Relaxed point defects in Li3Ga3SiTe4Se4 (P2)

Each is one defect in a periodic cell, named by the atoms that it adds and removes. Nearby atoms may have rearranged, and its site needn't be the most stable one. Unless it was free, the lattice is the bulk crystal's, which may come from another functional.

One Se vacancy (Ga12Li12Se15Si4Te16, charge +2), loosely relaxed in r2SCAN+rVV10:
59
Lattice="0.0727 10.7185 6.2518 -0.0727 10.7185 -6.2518 -11.8939 0 6.2525" pbc="T T T"
Se -1.504 9.547 -4.475
Ga -3.004 10.874 -3.106
Se -4.536 9.539 -1.77
Te -1.508 6.754 -1.579
Te -1.464 12.397 -1.612
Se -4.494 14.666 -1.345
Ga -5.834 5.383 -0.051
Li -8.969 8.409 -0.057
Si -2.95 2.825 -0.016
Ga -0.01 5.353 0.007
Li -2.967 8.478 -0.029
Li -5.985 10.703 -0.02
Si -3.032 13.55 -0.02
Li -11.955 10.79 0.071
Ga -0.568 16.504 0.261
Se -1.481 3.939 1.319
Se -1.488 14.629 1.344
Se -7.44 14.663 1.29
Te -4.469 17.479 1.544
Te -4.445 1.629 1.615
Te -4.411 6.795 1.562
Te -4.496 12.336 1.604
Se -7.473 9.52 1.719
Se -1.435 9.596 1.733
Te -10.462 12.447 1.721
Li -3.031 4.933 3.046
Li -8.886 15.685 3.03
Li -9.039 4.969 3.124
Ga -5.972 8.193 3.1
Ga 0.027 8.257 3.109
Ga -8.963 10.82 3.087
Ga -2.964 10.881 3.116
Li -2.967 15.769 3.126
Ga -5.959 18.898 3.127
Ga -11.909 8.224 3.156
Se -10.379 9.514 4.525
Se -4.522 9.589 4.459
Te -7.341 12.469 4.463
Te -7.43 1.637 4.637
Te -7.455 6.701 4.613
Te -1.649 6.838 4.553
Te -1.405 12.326 4.612
Te -7.436 17.376 4.681
Se -10.43 3.931 4.943
Se -4.377 14.636 4.894
Ga -5.908 5.367 6.209
Li -11.877 10.712 6.206
Si -8.912 2.856 6.259
Li -8.888 8.328 6.281
Li -3.003 8.564 6.265
Li -5.9 10.722 6.276
Si -8.346 13.167 6.549
Se -7.28 14.745 7.644
Te -10.435 17.446 7.741
Te -10.299 12.387 7.786
Te -10.399 6.705 7.895
Se -7.4 9.526 8.017
Ga -8.858 10.823 9.441
Se -10.401 9.56 10.78

One Se vacancy (Ga12Li12Se15Si4Te16, charge -2), loosely relaxed in r2SCAN+rVV10:
59
Lattice="0.0727 10.7185 6.2518 -0.0727 10.7185 -6.2518 -11.8939 0 6.2525" pbc="T T T"
Se -1.468 9.509 -4.462
Ga -2.972 10.839 -3.124
Se -4.555 9.529 -1.778
Te -1.518 12.381 -1.599
Te -1.449 6.786 -1.541
Se -4.574 14.641 -1.35
Si -2.987 2.855 -0.009
Li -9.068 8.344 -0.008
Li -2.943 8.515 -0.032
Li -6.005 10.681 0.004
Li -11.947 10.77 0.044
Si -3.039 13.606 0.025
Ga -5.947 5.383 0.066
Se -1.587 14.804 1.195
Se -1.522 3.952 1.358
Se -7.553 14.782 1.379
Te -4.399 6.836 1.548
Te -4.44 1.552 1.589
Te -4.545 12.358 1.608
Te -4.497 17.492 1.592
Se -7.476 9.486 1.715
Se -1.427 9.67 1.689
Te -10.435 12.425 1.759
Li -8.919 5.009 2.982
Ga -11.783 8.11 3.074
Ga -5.941 8.218 3.105
Ga -0.099 8.227 3.144
Ga -2.971 10.914 3.091
Li -2.876 15.784 3.124
Ga -6.041 18.887 3.148
Li -2.973 5.13 3.185
Ga -8.835 10.869 3.185
Li -9.247 15.29 3.592
Se -10.393 9.537 4.504
Se -4.445 9.558 4.465
Te -7.438 6.749 4.646
Te -7.241 12.246 4.63
Te -1.422 12.377 4.611
Te -7.475 1.61 4.688
Te -1.564 6.872 4.71
Te -7.493 17.355 4.687
Se -4.363 14.743 4.934
Se -10.395 3.982 4.967
Ga -11.674 15.663 5.63
Si -8.759 13.884 6.029
Ga -5.929 5.36 6.25
Li -11.792 10.842 6.24
Si -8.91 2.886 6.308
Ga -11.881 5.365 6.322
Li -8.958 8.333 6.326
Li -2.94 8.504 6.295
Li -5.914 10.614 6.286
Se -7.167 14.596 7.636
Te -10.29 12.571 7.717
Te -10.453 17.313 7.69
Te -10.398 6.644 8.027
Se -7.437 9.552 8.045
Ga -8.981 10.981 9.316
Se -10.414 9.592 10.71

One Se vacancy (Ga12Li12Se15Si4Te16, charge +1, atomic moments summing to 0.5 μB), relaxed in r2SCAN+rVV10:
59
Lattice="0.0727 10.7185 6.2518 -0.0727 10.7185 -6.2518 -11.8939 0 6.2525" pbc="T T T"
Se -1.487 9.524 -4.48
Ga -3.018 10.852 -3.142
Se -4.562 9.526 -1.822
Te -1.489 12.352 -1.608
Te -1.468 6.78 -1.549
Se -4.525 14.63 -1.392
Li -2.938 8.562 -0.07
Li -0.007 0.073 0.045
Si -2.949 2.831 -0.044
Ga -5.856 5.402 -0.028
Li -8.952 8.382 -0.042
Li -5.997 10.669 -0.025
Si -3.054 13.546 -0.045
Ga -0.59 16.502 0.266
Se -7.456 14.682 1.247
Se -1.502 3.942 1.321
Se -1.518 14.622 1.338
Se -7.268 4.116 1.454
Te -4.394 6.888 1.506
Te -4.497 17.483 1.511
Te -4.44 1.588 1.554
Te -4.495 12.315 1.588
Se -7.495 9.54 1.742
Se -1.398 9.596 1.735
Te -10.482 12.429 1.694
Li -3.115 4.959 2.984
Li -9.031 4.914 3.073
Ga -5.962 8.224 3.088
Ga 0.021 8.219 3.127
Ga -8.917 10.907 3.144
Ga -2.951 10.875 3.111
Li -2.962 15.825 3.132
Ga -6.02 18.903 3.072
Ga -11.868 8.245 3.177
Li -8.869 15.445 3.179
Te -7.471 12.715 4.409
Te -1.68 6.803 4.546
Se -10.353 9.548 4.547
Se -4.519 9.609 4.468
Te -7.465 1.574 4.636
Te -7.456 6.713 4.582
Te -1.39 12.351 4.577
Te -7.441 17.369 4.65
Se -4.362 14.68 4.893
Se -10.426 3.951 4.953
Li -6.011 10.828 6.147
Si -8.916 2.833 6.246
Ga -5.917 5.362 6.16
Ga -11.881 5.357 6.302
Li -8.91 8.272 6.311
Li -3.008 8.559 6.256
Li -11.797 10.781 6.266
Si -7.942 12.851 6.875
Te -10.252 12.476 7.812
Te -10.447 17.427 7.752
Te -10.363 6.623 7.991
Se -7.448 9.562 7.994
Ga -8.987 10.835 9.425
Se -10.424 9.498 10.821

One Se vacancy (Ga12Li12Se15Si4Te16, charge -1, atomic moments summing to 0.6 μB), loosely relaxed in r2SCAN+rVV10:
59
Lattice="0.0727 10.7185 6.2518 -0.0727 10.7185 -6.2518 -11.8939 0 6.2525" pbc="T T T"
Se -1.501 9.531 -4.49
Ga -3.011 10.859 -3.139
Se -4.558 9.53 -1.78
Te -1.476 6.772 -1.552
Te -1.488 12.359 -1.621
Te -1.465 17.443 -1.532
Se -4.498 14.65 -1.351
Si -3.01 2.865 -0.009
Ga -6.028 5.352 0.031
Li -8.994 8.408 -0.022
Li -2.99 8.462 -0.021
Li -5.978 10.736 -0.005
Si -2.959 13.609 0.006
Ga -5.956 16.067 -0.012
Se -1.477 14.755 1.24
Se -1.529 3.969 1.337
Se -7.499 14.728 1.328
Te -4.476 6.788 1.544
Te -4.48 1.616 1.608
Te -4.464 12.367 1.597
Te -4.464 17.46 1.599
Se -7.448 9.558 1.737
Se -1.444 9.559 1.733
Te -10.463 12.442 1.701
Li -8.911 5.047 3.097
Li -2.961 5.123 3.146
Ga -11.859 8.17 3.101
Ga -5.952 8.229 3.116
Ga -0.005 8.191 3.147
Ga -2.939 10.888 3.11
Li -2.883 15.74 3.134
Ga -6.017 18.888 3.116
Ga -8.899 10.898 3.151
Li -9.164 15.311 3.404
Se -10.407 9.544 4.503
Se -4.439 9.555 4.488
Te -7.445 1.637 4.646
Te -7.425 12.403 4.628
Te -1.429 12.387 4.625
Te -7.513 17.367 4.642
Te -7.415 6.754 4.679
Se -10.398 3.979 4.935
Se -4.413 14.716 4.93
Ga -11.545 15.772 5.966
Si -9.04 13.844 6.118
Li -5.949 10.729 6.239
Li -11.881 0.058 6.28
Si -8.903 2.882 6.266
Ga -11.883 5.36 6.294
Li -8.946 8.347 6.306
Li -2.889 8.405 6.263
Li -11.856 10.751 6.254
Se -7.377 14.628 7.58
Te -10.408 12.46 7.813
Te -10.356 17.425 7.789
Te -10.356 6.632 7.968
Se -7.409 9.553 8.003
Ga -8.925 10.94 9.326
Se -10.382 9.584 10.725

One Te vacancy (Ga12Li12Se16Si4Te15, charge +2), relaxed in r2SCAN+rVV10:
59
Lattice="0.0727 10.7185 6.2518 -0.0727 10.7185 -6.2518 -11.8939 0 6.2525" pbc="T T T"
Se -1.578 9.583 -4.476
Ga -0.05 8.259 -3.13
Ga -2.955 10.981 -3.071
Se -4.572 9.651 -1.757
Te -1.508 6.768 -1.589
Te -1.455 12.444 -1.57
Se -4.469 14.695 -1.3
Li -3.005 8.406 -0.066
Si -2.863 2.767 -0.04
Li -0.035 10.693 0.008
Li -9.05 8.547 0.072
Li -6.021 10.84 0.053
Si -2.977 13.62 0.059
Ga -0.032 16.127 0.055
Ga -5.617 4.787 0.522
Se -1.45 3.956 1.282
Se -7.46 14.633 1.295
Se -1.503 14.735 1.395
Te -4.422 1.681 1.609
Te -4.406 6.718 1.617
Te -10.45 6.809 1.577
Te -10.447 12.348 1.567
Se -7.394 9.529 1.745
Se -1.494 9.484 1.728
Te -4.448 12.378 1.667
Te -4.53 17.401 1.679
Ga -5.703 19.354 2.74
Li -9.371 15.297 2.786
Ga 0.028 8.176 3.096
Ga -2.934 10.834 3.122
Ga -8.926 10.873 3.091
Li -2.839 4.968 3.178
Li -9.024 5.121 3.17
Ga -5.942 8.188 3.162
Li -2.92 15.75 3.223
Se -4.447 9.533 4.511
Se -10.445 9.598 4.474
Te -7.385 1.664 4.579
Te -1.337 12.279 4.587
Te -7.426 12.42 4.57
Te -7.445 6.746 4.674
Te -1.449 6.765 4.69
Se -10.411 3.94 4.875
Se -4.406 14.535 4.934
Se -10.406 14.765 4.977
Si -8.892 2.851 6.188
Ga -5.945 5.345 6.225
Ga -11.865 5.364 6.208
Li -8.963 8.42 6.162
Li -5.911 10.822 6.168
Si -8.955 13.53 6.21
Li -11.871 21.354 6.238
Li -2.933 8.402 6.286
Se -7.558 14.688 7.631
Te -10.354 6.748 7.802
Se -7.446 9.612 7.909
Te -10.445 12.359 7.852
Ga -8.9 10.947 9.382
Se -10.303 9.486 10.697

One Te vacancy (Ga12Li12Se16Si4Te15, charge -2), relaxed in r2SCAN+rVV10:
59
Lattice="0.0727 10.7185 6.2518 -0.0727 10.7185 -6.2518 -11.8939 0 6.2525" pbc="T T T"
Se -1.401 9.673 -4.47
Ga -3.007 10.878 -3.117
Ga -0.081 8.209 -3.003
Se -4.516 9.552 -1.756
Te -1.637 6.709 -1.561
Te -1.494 12.348 -1.573
Se -4.446 14.679 -1.287
Si -2.938 2.787 0.03
Li -8.887 8.445 0.036
Li -3.029 8.402 0.049
Li -0.003 10.663 0.03
Li -6.042 10.796 -0.049
Si -2.966 13.58 0.048
Ga -6.073 16.003 0.022
Li -11.329 11.21 0.47
Se -7.587 14.573 1.242
Se -1.385 3.863 1.338
Se -1.46 14.682 1.369
Te -4.466 17.456 1.54
Te -4.49 1.62 1.626
Te -4.418 6.627 1.601
Te -10.476 6.81 1.604
Se -7.374 9.581 1.733
Te -4.45 12.36 1.662
Se -1.46 9.517 1.798
Ga -9.54 10.905 2.648
Ga -5.935 8.218 3.047
Li -8.909 5.05 3.056
Li -8.862 15.702 3.102
Li -3.005 15.717 3.108
Ga -5.922 18.93 3.097
Li -2.849 4.953 3.159
Ga -2.925 10.863 3.18
Te -7.701 12.283 4.393
Se -4.449 9.531 4.503
Te -7.455 1.742 4.57
Te -7.398 6.732 4.622
Se -10.494 9.443 4.618
Te -1.457 6.792 4.716
Te -1.349 12.243 4.744
Te -7.383 17.444 4.657
Se -10.423 4.108 4.814
Se -4.38 14.569 4.93
Se -10.446 14.738 4.895
Li -6.031 10.844 6.084
Si -8.936 13.526 6.133
Ga -11.892 5.358 6.201
Li -8.912 8.35 6.238
Ga -5.877 16.007 6.226
Si -9.216 2.664 6.278
Li -2.864 8.537 6.307
Ga -11.885 16.115 6.282
Se -7.429 14.626 7.481
Te -10.389 12.347 7.836
Te -10.399 6.723 7.879
Se -7.342 9.531 7.959
Ga -8.798 10.904 9.345
Ga -11.806 8.246 9.452
Se -10.315 9.639 10.789

One Te vacancy (Ga12Li12Se16Si4Te15, charge +1, atomic moments summing to 0.6 μB), relaxed in r2SCAN+rVV10:
59
Lattice="0.0727 10.7185 6.2518 -0.0727 10.7185 -6.2518 -11.8939 0 6.2525" pbc="T T T"
Se -1.585 9.559 -4.425
Ga -0.078 8.238 -3.067
Ga -3.073 10.903 -3.061
Se -4.659 9.56 -1.718
Te -1.532 12.338 -1.567
Te -1.523 6.793 -1.476
Se -4.42 14.734 -1.32
Si -2.865 2.762 -0.047
Li -2.956 8.497 0.041
Li -6.087 10.843 0.013
Li -8.95 8.258 0.109
Si -2.999 13.584 0.055
Ga -0.077 16.118 0.062
Ga -5.473 4.39 0.847
Se -1.459 3.922 1.344
Se -7.429 14.65 1.27
Se -1.547 14.713 1.401
Te -4.478 6.779 1.495
Te -4.502 1.719 1.642
Te -10.418 12.356 1.566
Te -4.512 17.409 1.631
Te -10.512 6.711 1.698
Se -7.436 9.531 1.743
Te -4.464 12.318 1.657
Se -1.372 9.537 1.784
Ga -5.728 19.315 2.723
Li -9.38 15.146 2.835
Li -8.847 4.84 3.03
Li -2.891 5.17 3.092
Ga -5.914 8.178 3.111
Ga -2.904 10.835 3.144
Ga -8.92 10.873 3.122
Li -2.895 15.806 3.249
Te -7.347 1.779 4.496
Se -10.435 9.596 4.509
Se -4.475 9.565 4.502
Te -7.461 6.705 4.59
Te -7.453 12.498 4.565
Te -1.451 6.841 4.728
Te -1.299 12.184 4.682
Se -10.392 3.995 4.909
Se -10.698 14.608 4.891
Se -4.305 14.569 4.93
Li -5.922 10.877 6.138
Si -9.02 13.688 6.131
Si -8.874 2.871 6.181
Ga -5.938 5.37 6.173
Li -8.966 8.323 6.165
Ga -11.879 5.354 6.292
Li -2.945 8.487 6.291
Li -11.847 10.777 6.3
Li -11.806 21.262 6.297
Se -7.795 15.464 6.889
Te -10.313 6.691 7.89
Se -7.444 9.608 7.865
Te -10.365 12.465 7.894
Ga -11.783 8.193 9.416
Ga -8.845 10.958 9.374
Se -10.165 9.462 10.756

One Te vacancy (Ga12Li12Se16Si4Te15, charge -1, atomic moments summing to 0.6 μB), relaxed in r2SCAN+rVV10:
59
Lattice="0.0727 10.7185 6.2518 -0.0727 10.7185 -6.2518 -11.8939 0 6.2525" pbc="T T T"
Se -1.404 9.638 -4.529
Ga -2.983 10.868 -3.145
Se -4.466 9.501 -1.797
Te -1.503 6.728 -1.552
Te -1.505 12.335 -1.573
Se -4.491 14.665 -1.304
Li -5.964 10.701 -0.083
Si -2.969 2.832 0.031
Li -8.954 8.368 0.013
Li -2.977 8.394 0.031
Si -3.004 13.559 0.031
Ga -0.008 16.076 0.027
Si -9.07 13.3 0.224
Li -11.603 11.115 0.268
Se -1.451 3.896 1.392
Se -7.501 14.614 1.365
Se -1.501 14.665 1.352
Te -4.468 17.469 1.511
Te -4.484 1.611 1.62
Te -10.439 6.692 1.634
Te -4.473 6.709 1.593
Te -4.491 12.326 1.634
Se -7.443 9.593 1.669
Se -1.457 9.542 1.803
Ga -9.249 11.135 2.638
Ga -6.035 8.215 3.066
Li -8.922 15.778 3.115
Li -2.963 15.794 3.125
Ga -5.923 18.926 3.079
Li -8.987 4.824 3.172
Li -2.938 5.022 3.16
Ga -11.899 8.23 3.17
Ga -2.982 10.849 3.165
Se -10.424 9.628 4.409
Te -7.565 12.36 4.443
Se -4.513 9.514 4.487
Te -7.414 1.697 4.633
Te -7.49 6.693 4.624
Te -7.391 17.458 4.645
Te -1.447 6.775 4.708
Te -1.422 12.292 4.693
Se -4.38 14.642 4.929
Se -10.446 14.706 4.886
Se -10.422 3.849 5.065
Li -6.002 10.809 6.147
Li -8.916 8.477 6.164
Li -11.867 10.658 6.244
Si -8.921 13.549 6.151
Ga -5.894 16.042 6.23
Ga -11.87 5.321 6.294
Ga -5.992 5.312 6.255
Li -2.885 8.526 6.258
Se -7.428 14.644 7.5
Te -10.369 6.806 7.843
Te -10.373 12.352 7.843
Se -7.362 9.553 7.982
Ga -11.829 8.25 9.447
Ga -8.818 10.901 9.386
Se -10.336 9.625 10.813

One Li vacancy (Ga12Li11Se16Si4Te16, charge -1), relaxed in r2SCAN+rVV10:
59
Lattice="0.0727 10.7185 6.2518 -0.0727 10.7185 -6.2518 -11.8939 0 6.2525" pbc="T T T"
Se -1.552 9.549 -4.511
Ga -0.04 8.232 -3.132
Ga -3.028 10.886 -3.128
Se -4.504 9.549 -1.745
Te -1.528 6.734 -1.599
Te -1.487 12.342 -1.61
Se -4.488 14.688 -1.326
Si -2.992 2.849 0.001
Li -8.975 8.426 -0.001
Li -2.984 8.403 0.011
Li -5.979 10.717 0.006
Si -2.993 13.568 -0.007
Se -1.497 3.967 1.321
Se -7.484 14.681 1.326
Se -1.492 14.674 1.312
Te -4.495 1.622 1.605
Te -10.453 6.741 1.574
Te -4.493 6.742 1.604
Te -10.469 12.344 1.61
Te -4.485 12.364 1.621
Te -4.456 17.453 1.594
Se -1.46 9.539 1.76
Se -7.44 9.553 1.76
Li -2.955 5.036 3.124
Ga -8.976 10.843 3.143
Ga -2.955 10.866 3.123
Li -2.956 15.744 3.123
Li -9.006 15.848 3.051
Ga -5.944 18.949 3.128
Li -8.872 5.131 3.199
Ga -6.001 8.181 3.167
Se -10.392 9.452 4.486
Se -4.451 9.54 4.487
Te -7.409 1.627 4.641
Te -1.417 6.743 4.644
Te -7.423 12.345 4.63
Te -1.427 12.364 4.626
Te -7.423 17.46 4.676
Te -7.492 6.89 4.827
Se -10.394 3.963 4.923
Se -10.383 14.685 4.912
Se -4.421 14.674 4.934
Ga -5.935 5.39 6.235
Li -2.927 8.403 6.237
Li -11.821 10.65 6.238
Li 0.068 10.717 6.242
Ga -11.882 16.069 6.241
Si -8.903 2.851 6.252
Ga -11.87 5.39 6.267
Li -5.985 10.647 6.264
Si -8.903 13.564 6.251
Ga -5.924 16.067 6.261
Se -7.423 14.684 7.59
Te -10.309 6.892 7.672
Te -10.381 12.346 7.873
Se -7.415 9.45 8.015
Ga -11.803 8.18 9.332
Ga -8.829 10.842 9.359
Se -10.366 9.551 10.741

One Ga vacancy (Ga11Li12Se16Si4Te16, charge -3), loosely relaxed in r2SCAN+rVV10:
59
Lattice="0.0727 10.7185 6.2518 -0.0727 10.7185 -6.2518 -11.8939 0 6.2525" pbc="T T T"
Se -1.548 9.637 -4.544
Ga -3.08 10.889 -3.161
Ga -0.223 8.144 -3.098
Se -4.493 9.493 -1.753
Te -1.516 12.348 -1.64
Te -1.33 6.596 -1.491
Se -4.443 14.717 -1.325
Li -2.847 8.282 -0.094
Li -0.001 0.12 -0.002
Li -8.989 8.456 -0.001
Li -5.943 10.646 0.012
Li 0 10.658 -0.002
Si -2.976 13.575 0
Ga -5.975 16.079 0.02
Ga -0.001 16.092 -0.002
Si -3.061 2.908 0.078
Se -1.601 4.113 1.141
Se -7.359 14.617 1.347
Se -1.5 14.684 1.34
Te -4.595 1.58 1.607
Te -4.464 6.743 1.572
Te -10.479 6.798 1.564
Te -4.444 12.309 1.599
Te -10.41 12.415 1.58
Te -4.432 17.473 1.587
Se -7.444 9.549 1.774
Se -1.431 9.493 1.788
Li -8.998 15.839 2.977
Li -2.843 4.999 3.09
Ga -5.947 8.191 3.125
Ga -9.018 10.862 3.119
Ga -2.877 10.861 3.127
Ga -5.946 18.913 3.124
Li -9.05 4.998 3.157
Li -2.897 15.841 3.273
Se -10.461 9.494 4.46
Se -4.449 9.549 4.475
Te -7.298 1.58 4.641
Te -7.451 12.311 4.647
Te -7.431 6.742 4.676
Te -1.415 6.798 4.684
Te -1.485 12.413 4.666
Te -7.461 17.475 4.66
Se -4.533 14.617 4.902
Se -10.395 14.684 4.908
Se -10.29 4.111 5.107
Si -8.83 2.908 6.171
Li -2.905 8.456 6.249
Li -5.95 10.649 6.235
Si -8.918 13.577 6.248
Ga -5.919 16.08 6.227
Li -9.045 8.282 6.344
Se -7.45 14.717 7.574
Te -10.563 6.597 7.739
Te -10.375 12.347 7.888
Se -7.398 9.494 8.001
Ga -11.669 8.144 9.348
Ga -8.813 10.889 9.409
Se -10.345 9.638 10.793

One Ga vacancy (Ga11Li12Se16Si4Te16, charge -2, atomic moments summing to 0.6 μB), loosely relaxed in r2SCAN+rVV10:
59
Lattice="0.0727 10.7185 6.2518 -0.0727 10.7185 -6.2518 -11.8939 0 6.2525" pbc="T T T"
Se -1.527 9.553 -4.457
Ga -3.07 10.872 -3.139
Ga -0.104 8.19 -2.989
Se -4.495 9.469 -1.746
Te -1.524 12.368 -1.64
Se -4.47 14.698 -1.32
Te -1.191 6.679 -1.222
Li 0.001 0.02 -0.002
Li -9.005 8.435 -0.006
Li -2.922 8.36 -0.012
Li -5.937 10.638 0.019
Li 0 10.725 -0.002
Si -2.993 13.576 0.007
Ga -5.959 16.073 0.038
Ga 0 16.105 -0.002
Si -3.048 2.889 0.101
Se -1.593 4.07 1.205
Se -7.414 14.645 1.335
Se -1.497 14.693 1.33
Te -4.582 1.547 1.61
Te -4.485 6.735 1.562
Te -10.487 6.783 1.612
Te -4.481 12.344 1.615
Te -10.421 12.394 1.554
Te -4.401 17.445 1.622
Se -7.444 9.533 1.762
Se -1.496 9.586 1.755
Li -9.105 15.801 2.907
Li -2.891 4.979 3.098
Ga -5.947 8.19 3.125
Ga -8.961 10.909 3.088
Ga -5.946 18.892 3.123
Li -9.002 4.979 3.15
Ga -2.932 10.908 3.16
Li -2.789 15.802 3.342
Se -4.45 9.534 4.487
Se -10.397 9.587 4.493
Te -7.31 1.546 4.638
Te -1.406 6.783 4.636
Te -7.411 12.346 4.632
Te -7.491 17.445 4.624
Te -7.409 6.735 4.688
Te -1.472 12.393 4.694
Se -4.479 14.645 4.913
Se -10.397 14.694 4.92
Se -10.299 4.07 5.044
Si -8.844 2.889 6.147
Li -5.956 10.64 6.229
Si -8.9 13.575 6.241
Ga -5.935 16.074 6.21
Li -8.972 8.361 6.261
Li -2.887 8.436 6.253
Te -10.702 6.679 7.472
Se -7.423 14.699 7.567
Te -10.37 12.368 7.888
Se -7.398 9.469 7.994
Ga -11.789 8.19 9.238
Ga -8.823 10.872 9.386
Se -10.366 9.553 10.705

One Si vacancy (Ga12Li12Se16Si3Te16, charge -4), relaxed in r2SCAN+rVV10:
59
Lattice="0.0727 10.7185 6.2518 -0.0727 10.7185 -6.2518 -11.8939 0 6.2525" pbc="T T T"
Se -1.512 9.686 -4.559
Ga -0.093 8.255 -3.164
Ga -3.052 10.966 -3.175
Se -4.495 9.569 -1.818
Te -1.465 12.423 -1.68
Te -1.646 6.886 -1.603
Se -4.396 14.793 -1.323
Ga -0.013 5.309 -0.275
Si -3.052 2.886 -0.06
Li -6.106 10.755 -0.134
Li -8.968 8.437 -0.022
Li -3.006 8.548 0.007
Li -11.786 10.93 0.035
Si -2.959 13.612 -0.036
Ga -5.997 16.123 0.073
Se -1.598 4.065 1.21
Se -1.486 14.692 1.354
Te -4.35 17.652 1.439
Te -4.516 6.838 1.485
Te -4.444 12.285 1.516
Se -7.135 14.695 1.455
Te -4.564 1.736 1.605
Te -10.433 6.778 1.653
Te -10.482 12.529 1.734
Se -1.39 9.541 1.752
Se -7.5 9.634 1.787
Li -9.216 15.178 2.648
Ga -5.916 18.948 3.033
Li -2.971 5.143 3.059
Ga -6.062 8.197 3.12
Ga -2.934 10.865 3.077
Ga -9.106 10.972 3.137
Li -3.015 15.888 3.059
Te -7.235 1.651 4.39
Se -4.482 9.565 4.436
Te -7.441 6.532 4.511
Se -10.442 9.468 4.537
Te -7.45 17.488 4.531
Te -1.454 12.356 4.614
Se -10.49 4.104 4.703
Te -1.405 6.808 4.665
Te -7.457 12.366 4.661
Se -4.47 14.691 4.825
Se -10.407 14.769 4.966
Li -8.771 3.044 6.133
Li -8.892 8.159 6.131
Li -2.836 8.6 6.151
Li -5.936 10.732 6.246
Li -11.854 10.757 6.207
Ga -5.976 16.109 6.156
Si -8.891 13.653 6.273
Ga -11.872 16.154 6.321
Se -7.493 14.879 7.567
Te -10.452 6.642 7.77
Se -7.401 9.41 7.841
Te -10.34 12.341 7.842
Ga -8.673 10.919 9.302
Ga -11.729 8.212 9.372
Se -10.289 9.632 10.694

One Si vacancy (Ga12Li12Se16Si3Te16, charge -3, atomic moments summing to 0.6 μB), relaxed in r2SCAN+rVV10:
59
Lattice="0.0727 10.7185 6.2518 -0.0727 10.7185 -6.2518 -11.8939 0 6.2525" pbc="T T T"
Se -1.527 9.68 -4.563
Ga -0.092 8.276 -3.164
Ga -3.066 10.961 -3.17
Se -4.506 9.556 -1.821
Te -1.465 12.41 -1.686
Te -1.654 6.918 -1.592
Se -4.398 14.783 -1.33
Ga -0.07 5.377 -0.206
Si -3.048 2.881 -0.053
Li -6.095 10.749 -0.133
Li -8.966 8.375 -0.018
Li -3.026 8.567 0.025
Li -11.791 10.866 0.029
Si -2.952 13.613 -0.041
Ga -5.99 16.096 0.076
Se -1.575 4.051 1.226
Se -7.157 14.658 1.443
Se -1.482 14.684 1.354
Te -4.53 6.836 1.482
Te -4.43 12.285 1.513
Te -4.353 17.612 1.451
Te -4.566 1.754 1.618
Te -10.443 6.736 1.702
Te -10.506 12.567 1.682
Se -1.38 9.541 1.754
Se -7.505 9.631 1.76
Li -9.176 15.236 2.726
Ga -5.92 18.927 3.03
Li -2.966 5.165 3.067
Ga -6.062 8.207 3.112
Ga -2.923 10.865 3.07
Ga -9.075 11 3.09
Li -2.988 15.873 3.072
Te -7.228 1.644 4.376
Se -4.482 9.572 4.43
Te -7.436 6.552 4.543
Se -10.441 9.527 4.497
Te -7.455 17.455 4.513
Te -1.437 12.339 4.641
Te -7.454 12.384 4.643
Se -10.577 4.104 4.697
Te -1.392 6.813 4.674
Se -4.449 14.696 4.838
Se -10.414 14.758 4.969
Li -8.757 3.096 6.062
Li -8.895 8.216 6.116
Li -2.859 8.579 6.154
Li -5.931 10.743 6.238
Li -11.855 10.758 6.208
Ga -5.983 16.1 6.159
Si -8.893 13.648 6.275
Ga -11.873 16.143 6.327
Se -7.494 14.869 7.574
Te -10.421 6.656 7.764
Se -7.386 9.404 7.835
Te -10.339 12.329 7.844
Ga -8.666 10.901 9.287
Ga -11.73 8.213 9.373
Se -10.269 9.612 10.693

One interstitial Se atom (Ga12Li12Se17Si4Te16, charge -2), loosely relaxed in r2SCAN+rVV10:
61
Lattice="0.0727 10.7185 6.2518 -0.0727 10.7185 -6.2518 -11.8939 0 6.2525" pbc="T T T"
Se -1.076 9.296 -4.361
Ga -3.635 11.458 -3.193
Se -4.583 9.662 -1.846
Te -1.615 12.224 -1.704
Te -1.47 6.642 -1.561
Se -4.375 14.812 -1.161
Li -2.916 8.542 -0.19
Li -6.049 10.716 -0.057
Si -2.911 13.534 0.01
Ga -0.116 5.233 0.105
Li -9.125 8.369 0.052
Si -9 13.54 0.112
Ga -5.946 16.107 0.126
Si -3.214 2.655 0.161
Li -2.734 19.156 0.203
Se -1.385 14.644 1.28
Se -1.584 3.816 1.39
Te -4.447 6.812 1.371
Se -7.461 14.654 1.402
Te -4.464 12.289 1.543
Te -10.253 6.418 1.635
Te -10.487 12.216 1.625
Se -7.475 9.486 1.704
Se -1.437 9.52 1.722
Te -4.408 17.471 1.686
Te -5.069 2.632 2.113
Li -3.089 5.037 3.017
Ga -5.881 8.203 3.034
Ga -2.896 10.906 3.116
Li -8.952 15.786 3.118
Ga -5.966 19.01 3.075
Ga -11.668 7.929 3.175
Ga -8.938 10.761 3.157
Li -2.818 15.54 3.197
Li -8.795 4.703 3.258
Se -4.441 9.52 4.429
Te -1.445 12.658 4.354
Te -7.467 1.727 4.625
Te -7.315 6.645 4.61
Se -10.259 9.365 4.607
Te -7.381 12.285 4.595
Te -7.485 17.567 4.596
Te -1.422 6.747 4.659
Se -10.506 14.573 4.722
Se -4.447 14.587 4.887
Se -10.409 3.929 5.045
Si -8.97 13.539 6.061
Ga -5.905 16.104 6.054
Li -11.867 10.625 6.161
Li -0.209 10.792 6.194
Ga -11.822 16.041 6.176
Li -8.727 8.291 6.278
Li -5.577 11.111 6.509
Se -2.903 11.099 6.977
Se -7.617 14.872 7.288
Te -10.402 6.707 7.818
Te -10.398 12.367 7.788
Se -7.296 9.659 7.91
Ga -8.857 10.905 9.313
Ga -11.834 8.221 9.368
Se -10.366 9.612 10.718
